Relaxed crystal structures

CdZnGe2As4 (I-42m), relaxed in r2SCAN+rVV10:
{"group": "I-42m", "cell": {"a": 5.686, "c": 11.685}, "sites": [["Zn", "2a", 0, 0, 0], ["Cd", "2b", 0, 0, 0.5], ["Ge", "4d", 0, 0.5, 0.25], ["As", "8i", 0.2378, 0.2378, 0.1274]]}

Au4BeCd3 (I4/mmm), relaxed in r2SCAN+rVV10:
{"group": "I4/mmm", "cell": {"a": 7.099, "c": 5.83}, "sites": [["Au", "8h", 0.2232, 0.2232, 0], ["Be", "2a", 0, 0, 0], ["Cd", "2b", 0, 0, 0.5], ["Cd", "4d", 0, 0.5, 0.25]]}

Au4Cd3Si (I4/mmm), relaxed in r2SCAN+rVV10:
{"group": "I4/mmm", "cell": {"a": 7.378, "c": 5.707}, "sites": [["Au", "8h", 0.2663, 0.2663, 0], ["Cd", "2a", 0, 0, 0], ["Cd", "4d", 0, 0.5, 0.25], ["Si", "2b", 0, 0, 0.5]]}

Cu3CdAs4 (I-42m), relaxed in r2SCAN+rVV10:
{"group": "I-42m", "cell": {"a": 7.09, "c": 5.422}, "sites": [["Cu", "2a", 0, 0, 0], ["Cd", "2b", 0, 0, 0.5], ["Cu", "4d", 0, 0.5, 0.25], ["As", "8i", 0.2279, 0.2279, 0.2015]]}

Cu3CdAs4 (I-42m), relaxed in r2SCAN+rVV10:
{"group": "I-42m", "cell": {"a": 5.909, "c": 9.55}, "sites": [["Cu", "2a", 0, 0, 0], ["Cd", "2b", 0, 0, 0.5], ["Cu", "4d", 0, 0.5, 0.25], ["As", "8i", 0.2134, 0.2134, 0.1561]]}

CdZnB2As4 (I-42m), relaxed in r2SCAN+rVV10:
{"group": "I-42m", "cell": {"a": 4.857, "c": 12.152}, "sites": [["Zn", "2a", 0, 0, 0], ["Cd", "2b", 0, 0, 0.5], ["B", "4d", 0, 0.5, 0.25], ["As", "8i", 0.2359, 0.2359, 0.1525]]}

Ni3CdZn4 (I-42m), relaxed in r2SCAN+rVV10:
{"group": "I-42m", "cell": {"a": 6.59, "c": 5.139}, "sites": [["Ni", "2a", 0, 0, 0], ["Cd", "2b", 0, 0, 0.5], ["Ni", "4d", 0, 0.5, 0.25], ["Zn", "8i", 0.2375, 0.2375, 0.1841]]}

CdZn2BAs4 (I-42m), relaxed in r2SCAN+rVV10:
{"group": "I-42m", "cell": {"a": 5.598, "c": 10.477}, "sites": [["B", "2a", 0, 0, 0], ["Cd", "2b", 0, 0, 0.5], ["Zn", "4d", 0, 0.5, 0.25], ["As", "8i", 0.2051, 0.2051, 0.1199]]}
